Relaxed crystal structures

Pb2YOsO6 (C2/m), relaxed in r2SCAN:
{"group": "C2/m", "cell": {"a": 9.953, "b": 5.804, "c": 5.909, "beta": 124.72}, "sites": [["Pb", "4i", 0.2452, 0, 0.7232], ["Y", "2a", 0, 0, 0], ["Os", "2d", 0, 0.5, 0.5], ["O", "4i", 0.2688, 0, 0.196], ["O", "8j", 0.0474, 0.2627, 0.3171]]}

Ca2PbIrO6 (P21), relaxed in r2SCAN:
{"group": "P2_1", "cell": {"a": 5.619, "b": 5.855, "c": 8.081, "beta": 90.13}, "sites": [["Pb", "2a", 0.2371, 0.04, -0.0038], ["Ca", "2a", 0.2627, 0.9394, 0.5036], ["Ca", "2a", 0.745, -0.0027, 0.2499], ["Ir", "2a", 0.751, 0.0015, 0.7389], ["O", "2a", 0.3454, 0.4636, 0.0314], ["O", "2a", 0.1377, 0.5478, 0.4839], ["O", "2a", 0.9237, 0.2754, 0.8], ["O", "2a", 0.5779, 0.7272, 0.68], ["O", "2a", 0.4716, 0.1805, 0.6907], ["O", "2a", 0.0341, 0.8228, 0.7873]]}

Ca3Pb3Ir2O12 (P1), relaxed in r2SCAN:
{"group": "P1", "cell": {"a": 5.683, "b": 5.876, "c": 8.129, "alpha": 90.78, "beta": 90.31, "gamma": 90.06}, "sites": [["Pb", "1a", 0.238, 0.04, 0.998], ["Pb", "1a", 0.7627, 0.5465, 0.0035], ["Pb", "1a", 0.7396, 0.4618, 0.4969], ["Ca", "1a", 0.2671, 0.9451, 0.5022], ["Ca", "1a", 0.7477, 1.0077, 0.2509], ["Ca", "1a", 0.2532, 0.4961, 0.7502], ["Ir", "1a", 0.7511, 0.0017, 0.7443], ["Ir", "1a", 0.2483, 0.5058, 0.2547], ["O", "1a", 0.3435, 0.4669, 0.0282], ["O", "1a", 0.6526, 0.9694, 0.9722], ["O", "1a", 0.1517, 0.5534, 0.4805], ["O", "1a", 0.862, 0.0328, 0.5219], ["O", "1a", 0.9312, 0.2676, 0.8057], ["O", "1a", 0.0715, 0.7783, 0.1996], ["O", "1a", 0.5616, 0.7364, 0.6859], ["O", "1a", 0.4163, 0.2309, 0.3121], ["O", "1a", 0.4773, 0.1835, 0.6941], ["O", "1a", 0.5248, 0.692, 0.3009], ["O", "1a", 0.0223, 0.8125, 0.794], ["O", "1a", 0.9689, 0.3266, 0.2078]]}

Ca2PbIrO6 (Pc), relaxed in r2SCAN:
{"group": "Pn", "cell": {"a": 5.629, "b": 5.85, "c": 8.061, "beta": 90.06}, "sites": [["Pb", "2a", 0.488, 0.7898, 0.25], ["Ca", "2a", 0.5163, 0.6862, 0.7541], ["Ca", "2a", -0.0017, 0.7631, 0.5031], ["Ir", "2a", -0.0025, 0.7462, 0.0008], ["O", "2a", 0.6116, 0.2182, 0.2774], ["O", "2a", 0.3952, 0.3001, 0.7297], ["O", "2a", 0.158, 0.0236, 0.0642], ["O", "2a", 0.8161, 0.4717, 0.9432], ["O", "2a", 0.7147, 0.9178, 0.9484], ["O", "2a", 0.2747, 0.5587, 0.0525]]}

Ca2PbIrO6 (P21), relaxed in HSE06:
{"group": "P2_1", "cell": {"a": 5.615, "b": 5.855, "c": 8.094, "beta": 90.04}, "sites": [["Pb", "2a", 0.2377, 0.04, -0.0057], ["Ca", "2a", 0.261, 0.943, 0.5041], ["Ca", "2a", 0.746, -0.001, 0.2508], ["Ir", "2a", 0.7511, 0.003, 0.7396], ["O", "2a", 0.3425, 0.4666, 0.0322], ["O", "2a", 0.1403, 0.5499, 0.4819], ["O", "2a", 0.9219, 0.2755, 0.799], ["O", "2a", 0.5787, 0.732, 0.6808], ["O", "2a", 0.4731, 0.1804, 0.6926], ["O", "2a", 0.0332, 0.8261, 0.7843]]}

Ca2PbIrO6 (P21/c), relaxed in r2SCAN:
{"group": "P2_1/n", "cell": {"a": 5.491, "b": 5.843, "c": 7.927, "beta": 90.93}, "sites": [["Ca", "4e", 0.4786, 0.0651, 0.2492], ["Pb", "2d", 0, 0, 0.5], ["Ir", "2a", 0, 0, 0], ["O", "4e", 0.6203, 0.4458, 0.2681], ["O", "4e", 0.1763, 0.2928, 0.0673], ["O", "4e", 0.7051, 0.1818, 0.9427]]}

Ca2PbIrO6 (R3), relaxed in r2SCAN:
{"group": "R3", "cell": {"a": 5.858, "c": 13.636}, "sites": [["Pb", "3a", 0, 0, 0.285], ["Ca", "3a", 0, 0, 0.8194], ["Ca", "3a", 0, 0, 0.5457], ["Ir", "3a", 0, 0, 0.0488], ["O", "9b", 0.2451, 0.2845, 0.1323], ["O", "9b", 0.769, 0.7088, 0.9653]]}
